Relaxed structures from a DFT study of an O vacancy near the interface of HfO2/SiO2 on Si(001)

They can include metastable forms and reference structures, such as a clean host or a free molecule. Learned potentials proposed many of the starting structures, and made any amorphous part.

A reaction's end (H6Hf33O129Si122), relaxed in r2SCAN:
290
Lattice="10.8885 0 0 0 10.8885 0 1.0762 -0.3654 37.9438" pbc="T T T"
O 2.853 2.735 0.131
O 8.315 8.118 0.181
Si 9.462 9.271 0.245
Si 4.035 3.857 0.272
Si 1.591 1.737 0.404
Si 2.003 7.05 0.361
Si 4.1 9.392 0.401
Si 7.199 6.974 0.478
Si 7.512 1.8 0.553
Si 9.181 3.582 0.588
Si 0.24 8.15 1.528
Si 2.825 0.056 1.599
Si 5.675 2.784 1.639
Si 8.486 0.023 1.7
Si 3.031 5.467 1.706
Si 5.631 8.2 1.724
Si 0.1 2.77 1.839
Si 8.307 5.389 1.78
Si 4.269 1.382 2.962
Si 9.78 6.798 2.983
Si 1.527 9.536 2.985
Si 7.031 9.577 3.031
Si 6.926 4.109 3.145
Si 1.559 4.164 3.056
Si 4.342 6.811 3.115
Si 9.783 1.301 3.18
Si 5.626 0.031 4.37
Si 2.925 2.743 4.363
Si 8.348 2.712 4.428
Si 0.211 5.495 4.427
Si 2.91 8.196 4.373
Si 8.398 8.17 4.356
Si 5.646 5.475 4.522
Si 0.255 10.844 4.481
Si 1.603 1.379 5.78
Si 6.977 1.369 5.768
Si 4.248 4.089 5.785
Si 9.731 4.097 5.766
Si 7.054 6.844 5.802
Si 1.563 6.853 5.769
Si 4.28 9.55 5.755
Si 9.728 9.504 5.778
Si 8.356 0.001 7.1
Si 0.21 2.736 7.128
Si 5.632 2.739 7.122
Si 2.906 5.478 7.119
Si 5.653 8.2 7.136
Si 11.086 8.168 7.148
Si 2.946 0.025 7.155
Si 8.392 5.454 7.16
Si 4.311 1.394 8.514
Si 9.708 1.362 8.466
Si 1.563 4.126 8.486
Si 6.991 4.085 8.49
Si 4.279 6.815 8.487
Si 9.744 6.819 8.532
Si 1.556 9.536 8.491
Si 7.021 9.561 8.501
Si 11.044 -0.015 9.828
Si 8.335 2.701 9.844
Si 2.955 2.797 9.836
Si 5.69 0.049 9.866
Si 5.637 5.45 9.851
Si 11.108 5.461 9.882
Si 2.926 8.183 9.853
Si 8.359 8.185 9.871
Si 1.557 1.389 11.064
Si 9.684 4.088 11.158
Si 6.975 6.821 11.211
Si 4.334 9.552 11.168
Si 7.016 1.373 11.312
Si 4.316 4.118 11.282
Si 1.578 6.834 11.253
Si 9.689 9.542 11.27
Si 2.958 0.09 12.392
Si 11.057 2.678 12.41
Si 8.338 5.45 12.536
Si 2.986 5.533 12.636
Si 5.647 8.199 12.597
Si 11.07 8.179 12.608
Si 8.306 -0.054 12.716
Si 5.681 2.765 12.692
Si 1.517 4.065 13.704
Si 1.651 9.62 13.744
Si 4.27 1.318 13.922
Si 9.773 1.347 13.891
Si 9.655 6.806 13.941
Si 7.036 4.182 14.061
Si 4.299 6.943 14.083
Si 6.955 9.434 14.164
Si 2.615 2.53 15.043
Si 0.537 0.228 15.133
Si 10.92 5.204 15.069
Si 8.742 2.975 15.188
Si 3.238 8.782 15.24
Si 5.068 10.405 15.247
Si 6.097 6.007 15.315
Si 7.987 7.628 15.437
O 1.555 1.418 15.614
O 9.863 4.08 15.693
H 0.824 5.852 16.138
O 3.093 3.352 16.363
O 8.23 2.16 16.512
O 11.118 10.299 16.523
H 5.363 -0.042 16.642
O 2.402 8.678 16.691
O 5.417 5.706 16.793
O 8.619 7.848 16.976
Si 1.176 9.404 17.507
O 6.563 3.619 17.794
Si 2.662 3.422 17.922
Si 7.908 2.732 17.993
O 10.053 5.891 18.007
O 1.139 4.018 18.078
Si 5.437 4.738 18.082
O 11.046 8.308 18.129
Si 9.667 7.455 18.173
O 9.289 3.446 18.5
O 3.924 4.29 18.511
O 2.742 1.945 18.568
Si 10.555 4.485 18.657
O 1.862 10.315 18.665
O 7.424 1.574 18.986
H 5.129 8.454 19.121
O 6.028 5.56 19.339
H 5.106 7.731 19.343
Si 2.073 0.81 19.502
O 8.946 7.705 19.635
O 0.601 1.388 19.901
O 6.712 10.12 19.987
O 10.76 4.733 20.23
Si 7.561 0.598 20.258
O 9.165 0.327 20.396
O 2.941 0.58 20.842
Si 6.413 5.168 20.859
Si 10.42 1.083 21.05
O 7.854 4.513 21.127
Si 9.185 7.989 21.221
Hf 6.005 8.805 21.267
O 5.292 4.136 21.45
O 6.383 6.65 21.544
O 10.364 8.954 21.555
O 7.117 1.243 21.661
O 3.284 5.763 21.663
Hf 9.749 4.486 21.845
O 10.053 2.44 21.929
O 4.174 8.238 21.953
O 7.848 8.575 22.046
O 9.326 6.591 22.09
O 1.569 7.703 22.13
O 2.848 3.147 22.156
Si 3.895 4.36 22.2
O 11.058 0.288 22.314
Si 3.025 7.18 22.386
O 5.407 10.284 22.551
Hf 3.148 1.032 22.767
Hf 0.695 9.234 23.101
O 11.314 4.841 23.157
O 2.581 9.963 23.273
Hf 7.584 6.644 23.353
Hf 6.583 0.852 23.529
O 4.9 1.954 23.569
O 1.6 1.815 23.732
O 6.48 5.005 23.826
O 3.844 4.59 23.856
Hf 10.443 1.537 23.959
O 8.42 1.979 24.02
O 8.873 4.871 23.964
O 3.342 7.189 24.058
O 5.887 7.606 24.08
Hf 4.454 9.187 24.104
Hf 1.849 3.827 24.183
O 11.476 7.827 24.642
Hf 10.436 6.04 24.747
O 10.639 10.591 24.719
O 8.74 7.462 24.8
O 6.226 10.145 24.877
O 3.719 0.336 25.046
Hf 7.513 3.604 25.017
Hf 5.045 5.914 24.997
O 11.004 3.071 25.256
O 6.579 1.669 25.538
O 1.381 5.477 25.486
Hf 4.541 2.194 25.707
O 2.719 3.01 25.905
O 5.591 4.004 25.935
Hf 2.163 7.318 26.007
O 3.716 8.775 26.012
O 6.708 6.262 26.332
O 3.765 6.023 26.515
O 8.603 9.77 26.522
O 9.791 5.995 26.619
Hf 6.818 -0.246 26.746
O 1.454 0.773 26.838
Hf 8.298 7.587 26.793
Hf 10.524 10.418 26.78
O 7.998 3.752 26.911
O 1.279 9.115 26.861
Hf 3.022 10.472 26.889
O 9.924 1.45 27.025
Hf 0.941 2.713 27.16
O 4.689 0.89 27.344
O 6.491 8.817 27.552
Hf 6.512 4.911 27.901
O 9.97 7.945 28.025
O 1.952 6.908 28.072
O 7.263 1.128 28.184
O 10.388 3.907 28.203
O 2.239 3.793 28.321
Hf 8.876 2.486 28.374
O 4.903 3.671 28.465
Hf 3.381 5.472 28.497
O 8.024 6.168 28.559
Hf 9.955 5.849 28.755
O 5.226 6.39 28.851
O 2.773 9.72 28.855
O 10.623 10.334 28.865
Hf 0.836 8.51 28.971
Hf 5.594 1.874 29.201
O 0.925 1.864 29.342
O 7.3 3.461 29.403
Hf 5.761 8.333 29.385
O 5.403 10.488 29.658
O 3.724 1.506 29.894
O 11.072 6.935 30.111
Hf 2.354 2.97 30.2
O 9.278 1.875 30.27
O 2.9 5.113 30.383
O 7.378 8.212 30.362
Hf 3.596 10.362 30.514
Hf 10.898 0.487 30.578
O 9.537 4.662 30.739
O 4.398 8.472 30.885
O 0.926 9.361 30.878
O 5.85 2.495 31.236
Hf 7.927 3.24 31.392
O 1.94 0.858 31.601
O 1.053 3.685 31.654
Si 7.709 8.402 31.932
Si 10.575 4.502 31.958
O 3.502 3.379 32.067
O 7.067 4.923 32.069
Hf 11.163 7.866 32.131
O 9.17 7.839 32.191
O 9.88 0.086 32.271
O 2.391 7.211 32.255
O 7.46 9.948 32.313
Si 4.829 2.594 32.509
Hf 2.513 5.183 32.459
O 7.81 1.703 32.626
O 11.233 5.814 32.62
O 6.498 7.586 32.747
O 3.202 9.835 32.695
Si 8.409 0.242 32.919
O 4.254 1.113 32.883
O 4.719 5.942 32.939
Si 2.74 0.473 32.989
Hf 4.051 7.953 32.952
O 9.754 3.592 33.062
Si 6.37 5.934 33.084
O 5.438 3.311 33.842
O 11.19 8.719 33.922
O 1.916 0.777 34.309
O 2.432 5.198 34.421
O 8.262 0.065 34.543
O 7.18 5.833 34.499
Si 9.975 3.439 34.723
O 3.41 7.618 34.811
O 11.5 2.883 35.063
O 9.25 7.466 35.233
O 3.48 2.536 35.323
O 8.779 2.512 35.252
O 9.631 4.914 35.276
Si 1.948 1.956 35.435
Si 5.107 2.794 35.369
Si 2.435 6.455 35.436
Si 10.747 8.139 35.352
O 6.191 1.565 35.517
Si 8.477 6.06 35.463
Si 7.805 1.241 35.553
O 11.816 6.983 35.725
O 5.434 3.803 36.61
O 10.798 9.225 36.592
O 1.854 1.268 36.901
O 2.861 5.889 36.902
O 7.855 5.996 36.964
O 8.15 0.781 37.054
H 5.824 9.599 37.133
H 10.745 3.641 37.203
O 4.093 7.891 37.87

A reaction's end (H6Hf33O129Si122), relaxed in r2SCAN:
290
Lattice="10.8885 0 0 0 10.8885 0 1.0762 -0.3654 37.9438" pbc="T T T"
O 2.822 2.686 0.131
O 8.279 8.074 0.187
Si 4.002 3.809 0.283
Si 9.428 9.225 0.258
Si 1.556 1.692 0.399
Si 1.962 6.998 0.361
Si 4.059 9.342 0.409
Si 7.164 6.929 0.481
Si 7.474 1.752 0.552
Si 9.139 3.532 0.594
Si 0.198 8.09 1.533
Si 2.778 0.003 1.601
Si 5.632 2.722 1.642
Si 2.98 5.411 1.708
Si 5.587 8.143 1.729
Si 8.436 10.858 1.703
Si 0.057 2.711 1.839
Si 8.259 5.335 1.785
Si 4.222 1.323 2.966
Si 9.734 6.74 2.989
Si 1.481 9.477 2.987
Si 6.984 9.519 3.034
Si 6.878 4.048 3.147
Si 1.511 4.104 3.058
Si 4.291 6.752 3.115
Si 9.735 1.242 3.182
Si 5.573 -0.035 4.374
Si 8.295 2.646 4.431
Si 2.873 2.68 4.365
Si 0.158 5.428 4.43
Si 2.856 8.13 4.376
Si 8.345 8.107 4.36
Si 5.585 5.405 4.518
Si 0.199 10.776 4.482
Si 1.547 1.312 5.777
Si 6.923 1.3 5.773
Si 4.192 4.021 5.792
Si 9.674 4.029 5.767
Si 1.508 6.784 5.773
Si 6.991 6.772 5.792
Si 9.674 9.437 5.786
Si 4.226 9.48 5.755
Si 2.885 -0.049 7.149
Si 5.572 2.663 7.128
Si 11.037 2.66 7.125
Si 2.844 5.405 7.126
Si 8.32 5.38 7.15
Si 5.592 8.119 7.132
Si 8.296 10.816 7.11
Si 11.024 8.091 7.155
Si 4.25 1.309 8.512
Si 9.65 1.29 8.473
Si 1.493 4.048 8.484
Si 6.933 4.009 8.493
Si 4.218 6.741 8.493
Si 9.66 6.74 8.524
Si 1.498 9.463 8.489
Si 6.961 9.468 8.499
Si 2.881 2.705 9.825
Si 10.979 10.788 9.83
Si 5.62 -0.058 9.855
Si 8.275 2.626 9.854
Si 5.578 5.373 9.852
Si 11.005 5.37 9.864
Si 2.861 8.112 9.856
Si 8.292 8.1 9.889
Si 1.488 1.3 11.068
Si 9.61 4.009 11.195
Si 6.906 6.734 11.235
Si 1.451 6.769 11.201
Si 4.276 9.463 11.192
Si 6.964 1.251 11.282
Si 4.244 4.027 11.252
Si 9.629 9.462 11.284
Si 2.882 0.001 12.403
Si 10.979 2.564 12.429
Si 2.831 5.437 12.525
Si 5.601 2.617 12.621
Si 8.26 5.372 12.587
Si 5.584 8.102 12.636
Si 10.995 8.1 12.635
Si 8.253 10.748 12.736
Si 1.449 3.969 13.675
Si 1.591 9.538 13.782
Si 4.212 1.226 13.916
Si 9.736 1.226 13.953
Si 6.96 3.96 13.995
Si 9.583 6.744 14.005
Si 4.069 6.829 13.968
Si 6.941 9.341 14.207
H 6.76 6.678 14.713
Si 2.597 2.497 15.039
Si 10.879 5.129 15.043
Si 5.722 5.651 15.065
Si 0.548 0.154 15.22
Si 8.702 2.881 15.207
Si 3.235 8.705 15.222
Si 5.044 10.323 15.231
O 1.532 1.4 15.622
O 9.795 4.029 15.664
Si 8.268 7.852 15.703
H 0.816 5.748 16.103
O 3.082 3.355 16.338
H 7.321 7.079 16.529
H 5.274 -0.129 16.64
O 8.215 2.137 16.578
O 5.401 5.659 16.675
O 2.528 8.626 16.729
O 11.276 10.266 16.656
O 9.261 8.308 16.964
Si 1.401 9.416 17.613
O 6.559 3.656 17.812
Si 2.677 3.493 17.903
Si 7.918 2.797 18.027
Si 5.444 4.801 18.042
O 10.149 6.023 18.003
O 1.148 4.069 18.059
Si 9.961 7.619 18.259
O 11.402 8.337 18.434
O 9.292 3.572 18.468
O 3.922 4.393 18.467
O 2.81 2.055 18.61
Si 10.581 4.582 18.638
O 2.155 10.388 18.665
O 7.466 1.669 19.069
O 6.045 5.658 19.275
Si 2.201 0.877 19.522
O 9.083 7.811 19.644
O 0.679 1.35 19.877
O 6.747 10.155 19.987
O 10.789 4.8 20.217
Si 7.618 0.624 20.278
O 9.225 0.344 20.38
Si 6.441 5.256 20.796
O 3.05 0.675 20.876
Si 10.485 1.103 21.028
O 7.881 4.593 21.08
Si 9.246 8.054 21.242
Hf 6.052 8.878 21.306
O 5.322 4.227 21.405
O 6.429 6.725 21.507
O 10.395 9.031 21.623
O 7.2 1.232 21.704
O 3.292 5.821 21.653
Hf 9.773 4.525 21.822
O 10.097 2.477 21.882
O 4.204 8.291 21.876
O 9.375 6.639 22.085
O 1.6 7.77 22.136
O 7.898 8.627 22.06
O 2.903 3.204 22.168
Si 3.935 4.432 22.182
O 11.13 0.349 22.313
Si 3.061 7.25 22.36
O 5.444 10.338 22.584
Hf 3.215 1.097 22.798
O 11.34 4.868 23.143
Hf 0.75 9.299 23.128
Hf 7.623 6.687 23.329
O 2.645 10.018 23.285
Hf 6.636 0.892 23.568
O 4.965 2.015 23.598
O 1.648 1.872 23.737
O 3.888 4.666 23.839
O 6.515 5.058 23.813
Hf 10.489 1.599 23.935
O 8.905 4.915 23.945
O 8.465 2.043 24.022
O 3.388 7.267 24.037
O 5.924 7.664 24.045
Hf 4.486 9.245 24.127
Hf 1.899 3.884 24.172
O 10.677 -0.228 24.716
Hf 10.471 6.085 24.729
O 11.508 7.88 24.653
O 8.769 7.498 24.789
O 6.268 10.185 24.904
Hf 7.553 3.66 25.012
Hf 5.085 5.973 24.981
O 3.769 0.387 25.065
O 11.043 3.121 25.25
O 1.42 5.53 25.465
O 6.633 1.712 25.566
Hf 4.591 2.244 25.741
O 2.766 3.061 25.895
O 5.633 4.059 25.921
Hf 2.198 7.364 26.005
O 3.757 8.819 26.029
O 6.74 6.309 26.322
O 3.798 6.067 26.501
O 8.647 9.806 26.525
O 9.827 6.031 26.603
Hf 6.862 -0.213 26.771
O 1.497 0.818 26.837
Hf 8.335 7.621 26.785
Hf 10.564 10.469 26.775
O 8.034 3.795 26.91
O 1.315 9.16 26.865
Hf 3.06 10.515 26.908
O 9.962 1.496 27.031
Hf 0.969 2.754 27.145
O 4.734 0.919 27.361
O 6.536 8.846 27.562
Hf 6.54 4.945 27.885
O 10.002 7.968 28.028
O 1.982 6.942 28.065
O 7.306 1.159 28.204
O 10.425 3.947 28.201
O 2.27 3.818 28.311
Hf 8.911 2.53 28.38
O 4.936 3.684 28.427
Hf 3.403 5.5 28.481
O 8.052 6.199 28.545
Hf 9.983 5.883 28.75
O 5.249 6.41 28.842
O 2.798 9.756 28.868
O 10.65 10.365 28.858
Hf 0.859 8.541 28.974
Hf 5.627 1.907 29.203
O 0.944 1.894 29.338
O 7.32 3.494 29.403
Hf 5.783 8.35 29.384
O 5.439 10.509 29.661
O 3.752 1.535 29.89
O 11.101 6.957 30.11
Hf 2.375 2.992 30.19
O 9.304 1.91 30.274
O 2.933 5.134 30.369
O 7.391 8.202 30.366
Hf 3.638 10.391 30.521
Hf 10.918 0.513 30.576
O 9.548 4.691 30.735
O 4.424 8.494 30.888
O 0.924 9.384 30.881
O 5.863 2.527 31.237
Hf 7.943 3.265 31.393
O 1.957 0.877 31.59
O 1.066 3.714 31.638
Si 7.718 8.411 31.934
Si 10.586 4.524 31.953
O 3.509 3.397 32.063
O 7.077 4.945 32.065
Hf 11.17 7.888 32.135
O 2.4 7.234 32.25
O 9.179 7.851 32.195
O 9.891 0.104 32.261
O 7.47 9.963 32.289
Hf 2.523 5.204 32.443
Si 4.836 2.615 32.507
O 7.817 1.717 32.615
O 11.242 5.834 32.619
O 3.214 9.852 32.694
O 6.508 7.603 32.758
Si 8.416 0.255 32.903
O 4.264 1.128 32.869
O 4.724 5.959 32.927
Si 2.748 0.489 32.981
Hf 4.057 7.968 32.958
O 9.765 3.604 33.051
Si 6.373 5.949 33.082
O 5.432 3.324 33.849
O 11.182 8.726 33.933
O 1.912 0.781 34.294
O 2.439 5.194 34.403
O 8.262 0.063 34.524
O 7.171 5.831 34.499
Si 9.973 3.436 34.715
O 3.411 7.61 34.812
O 11.497 2.883 35.059
O 8.777 2.505 35.239
O 9.24 7.455 35.236
O 3.473 2.525 35.322
O 9.625 4.907 35.274
Si 1.939 1.95 35.43
Si 5.099 2.786 35.37
Si 2.432 6.443 35.428
Si 10.738 8.127 35.356
Si 7.801 1.234 35.538
O 6.188 1.559 35.499
Si 8.468 6.048 35.465
O 11.812 6.971 35.71
O 5.416 3.774 36.629
O 10.779 9.194 36.611
O 1.832 1.246 36.886
O 2.839 5.852 36.889
O 8.137 0.759 37.035
O 7.835 5.964 36.958
H 5.785 9.55 37.143
H 10.698 3.586 37.207
O 4.05 7.844 37.88

A reaction's end (H6Hf33O129Si122), relaxed in r2SCAN:
290
Lattice="10.8885 0 0 0 10.8885 0 1.0762 -0.3654 37.9438" pbc="T T T"
O 2.851 2.744 0.129
O 8.312 8.127 0.178
Si 9.46 9.278 0.244
Si 4.034 3.866 0.271
Si 1.591 1.745 0.405
Si 2.002 7.058 0.362
Si 4.097 9.4 0.399
Si 7.198 6.982 0.477
Si 7.511 1.808 0.553
Si 9.18 3.591 0.586
Si 0.239 8.158 1.527
Si 2.824 0.064 1.599
Si 5.673 2.792 1.638
Si 8.485 0.032 1.7
Si 3.03 5.476 1.706
Si 5.629 8.209 1.723
Si 0.099 2.78 1.838
Si 8.306 5.398 1.779
Si 4.267 1.392 2.962
Si 9.778 6.808 2.983
Si 1.525 9.546 2.983
Si 7.029 9.587 3.029
Si 6.924 4.119 3.143
Si 1.557 4.174 3.055
Si 4.34 6.821 3.115
Si 9.781 1.311 3.18
Si 5.624 0.041 4.369
Si 8.345 2.723 4.427
Si 2.923 2.753 4.362
Si 0.209 5.505 4.426
Si 2.907 8.206 4.372
Si 8.395 8.18 4.355
Si 0.253 -0.035 4.48
Si 5.644 5.485 4.521
Si 1.6 1.39 5.78
Si 6.974 1.38 5.767
Si 4.246 4.1 5.784
Si 9.728 4.108 5.765
Si 1.56 6.864 5.769
Si 7.051 6.855 5.801
Si 9.726 9.515 5.777
Si 4.277 9.561 5.753
Si 8.354 0.013 7.097
Si 0.207 2.747 7.126
Si 5.628 2.749 7.123
Si 2.904 5.49 7.117
Si 5.649 8.212 7.134
Si 11.084 8.18 7.148
Si 2.943 0.036 7.154
Si 8.389 5.466 7.158
Si 4.306 1.405 8.515
Si 9.705 1.373 8.464
Si 1.561 4.138 8.481
Si 6.989 4.097 8.489
Si 4.275 6.828 8.486
Si 9.74 6.831 8.531
Si 1.553 9.548 8.492
Si 7.017 9.575 8.497
Si 11.04 -0.003 9.829
Si 8.333 2.712 9.842
Si 2.949 2.809 9.834
Si 5.634 5.464 9.848
Si 5.686 0.058 9.866
Si 11.107 5.473 9.877
Si 2.924 8.196 9.855
Si 8.355 8.2 9.867
Si 1.552 1.402 11.066
Si 9.687 4.098 11.153
Si 6.97 6.839 11.205
Si 4.332 9.562 11.173
Si 7.013 1.384 11.309
Si 4.311 4.131 11.277
Si 1.572 6.846 11.252
Si 9.684 9.554 11.27
Si 2.955 0.106 12.392
Si 11.052 2.688 12.417
Si 8.342 5.469 12.518
Si 2.983 5.547 12.632
Si 5.645 8.206 12.605
Si 11.062 8.191 12.609
Si 8.3 -0.041 12.716
Si 5.676 2.779 12.684
Si 1.519 4.077 13.701
Si 1.643 9.637 13.739
Si 4.268 1.335 13.923
Si 9.759 1.361 13.9
Si 9.642 6.817 13.943
Si 7.033 4.211 14.03
Si 4.285 6.954 14.089
Si 6.949 9.452 14.168
Si 2.615 2.545 15.049
Si 0.532 0.243 15.133
Si 10.921 5.215 15.061
Si 8.721 3.001 15.176
Si 3.231 8.798 15.234
Si 5.06 10.421 15.248
Si 6.076 6.007 15.315
Si 7.977 7.648 15.447
O 1.552 1.432 15.609
O 9.871 4.08 15.681
H 0.817 5.862 16.137
O 3.086 3.355 16.379
O 8.151 2.232 16.501
O 11.12 10.316 16.525
H 5.353 -0.028 16.643
O 2.392 8.682 16.678
H 8.237 5.214 16.788
O 5.403 5.61 16.772
O 8.648 7.867 16.975
H 7.747 5.441 17.291
Si 1.182 9.42 17.504
Si 2.626 3.426 17.93
Si 7.853 2.717 18.016
O 6.421 3.49 17.953
O 10.12 5.921 18.049
O 1.089 3.979 18.062
Si 5.375 4.711 18.112
O 11.051 8.342 18.15
Si 9.685 7.475 18.184
O 9.225 3.478 18.501
O 3.846 4.333 18.541
O 2.732 1.955 18.585
Si 10.529 4.474 18.664
O 1.883 10.322 18.656
O 7.495 1.469 18.953
O 6.008 5.578 19.324
Si 2.069 0.809 19.504
O 8.95 7.71 19.644
O 0.583 1.359 19.896
O 6.704 10.052 19.987
O 10.754 4.682 20.241
Si 7.567 0.53 20.252
O 9.166 0.254 20.443
O 2.933 0.579 20.848
Si 6.409 5.169 20.839
Si 10.418 1.046 21.058
O 7.847 4.503 21.11
Si 9.194 7.976 21.231
Hf 6.019 8.785 21.315
O 5.29 4.138 21.44
O 6.4 6.642 21.542
O 7.101 1.199 21.64
O 10.373 8.936 21.573
O 3.266 5.745 21.666
Hf 9.735 4.455 21.848
O 10.041 2.407 21.93
O 4.166 8.216 21.88
O 9.33 6.568 22.088
O 1.566 7.688 22.139
O 7.868 8.561 22.078
O 2.853 3.133 22.162
Si 3.895 4.351 22.196
O 11.085 0.274 22.322
Si 3.028 7.174 22.368
O 5.41 10.263 22.57
Hf 3.146 1.024 22.767
Hf 0.704 9.221 23.11
O 11.306 4.815 23.158
O 2.598 9.945 23.276
Hf 7.594 6.629 23.354
Hf 6.589 0.842 23.526
O 4.904 1.938 23.568
O 1.605 1.805 23.741
O 6.479 4.995 23.826
O 3.849 4.582 23.854
Hf 10.448 1.527 23.96
O 8.419 1.969 24.014
O 8.871 4.859 23.969
O 3.356 7.196 24.044
O 5.889 7.607 24.056
Hf 4.449 9.187 24.125
Hf 1.853 3.818 24.181
Hf 10.441 6.027 24.745
O 11.479 7.818 24.652
O 10.642 10.585 24.724
O 8.747 7.452 24.8
O 6.229 10.142 24.886
Hf 7.511 3.595 25.018
Hf 5.046 5.911 24.988
O 3.722 0.323 25.055
O 11.006 3.061 25.259
O 6.581 1.664 25.538
O 1.388 5.47 25.479
Hf 4.543 2.188 25.706
O 2.722 3.003 25.907
O 5.592 4 25.936
Hf 2.166 7.31 26.01
O 3.722 8.765 26.027
O 6.709 6.263 26.325
O 3.768 6.017 26.511
O 8.607 9.765 26.523
O 9.798 5.989 26.619
Hf 6.825 -0.249 26.752
O 1.458 0.767 26.845
Hf 8.303 7.582 26.791
Hf 10.527 10.413 26.784
O 8 3.75 26.91
O 1.285 9.112 26.865
Hf 3.024 10.468 26.9
O 9.926 1.444 27.03
Hf 0.943 2.707 27.161
O 4.69 0.892 27.348
O 6.496 8.814 27.555
Hf 6.513 4.91 27.896
O 9.976 7.941 28.023
O 1.953 6.901 28.071
O 7.265 1.128 28.187
O 10.392 3.904 28.204
O 2.241 3.788 28.322
Hf 8.879 2.485 28.376
O 4.905 3.673 28.466
Hf 3.385 5.466 28.496
O 8.027 6.166 28.553
Hf 9.959 5.846 28.754
O 5.228 6.389 28.849
O 2.775 9.716 28.863
O 10.625 10.329 28.869
Hf 0.839 8.506 28.974
Hf 5.596 1.875 29.201
O 0.927 1.861 29.345
O 7.302 3.462 29.402
Hf 5.763 8.33 29.386
O 5.407 10.486 29.659
O 3.726 1.505 29.895
O 11.074 6.931 30.112
Hf 2.355 2.968 30.201
O 9.279 1.874 30.272
O 2.903 5.111 30.381
O 7.38 8.208 30.363
Hf 3.602 10.362 30.519
Hf 10.899 0.484 30.581
O 9.538 4.662 30.738
O 4.403 8.472 30.888
O 0.925 9.358 30.881
O 5.85 2.496 31.236
Hf 7.928 3.24 31.392
O 1.942 0.856 31.602
O 1.053 3.685 31.654
Si 7.71 8.401 31.933
Si 10.576 4.502 31.957
O 3.502 3.378 32.068
O 7.068 4.924 32.069
Hf 11.164 7.865 32.134
O 9.171 7.837 32.193
O 9.881 0.087 32.274
O 2.393 7.21 32.255
O 7.462 9.947 32.313
Si 4.83 2.595 32.509
Hf 2.514 5.182 32.46
O 7.809 1.703 32.625
O 11.234 5.813 32.621
O 6.499 7.586 32.748
O 3.205 9.835 32.697
Si 8.408 0.243 32.92
O 4.256 1.113 32.882
O 4.721 5.941 32.94
Si 2.742 0.473 32.992
Hf 4.053 7.951 32.954
O 9.753 3.593 33.06
Si 6.371 5.934 33.085
O 5.439 3.313 33.842
O 11.191 8.721 33.922
O 1.918 0.778 34.311
O 2.433 5.2 34.421
O 8.259 0.066 34.544
O 7.181 5.833 34.499
Si 9.975 3.441 34.722
O 3.41 7.619 34.812
O 11.5 2.885 35.06
O 9.25 7.469 35.231
O 3.48 2.539 35.321
O 8.779 2.513 35.251
O 9.631 4.916 35.275
Si 1.948 1.959 35.435
Si 5.107 2.798 35.37
Si 2.434 6.457 35.437
Si 10.747 8.142 35.353
O 6.191 1.569 35.518
Si 8.478 6.062 35.464
Si 7.804 1.243 35.553
O 11.815 6.985 35.724
O 5.433 3.81 36.608
O 10.798 9.23 36.59
O 1.853 1.274 36.901
O 2.86 5.893 36.903
O 7.855 6.001 36.964
O 8.15 0.786 37.054
H 5.82 9.606 37.131
H 10.745 3.648 37.202
O 4.09 7.899 37.868
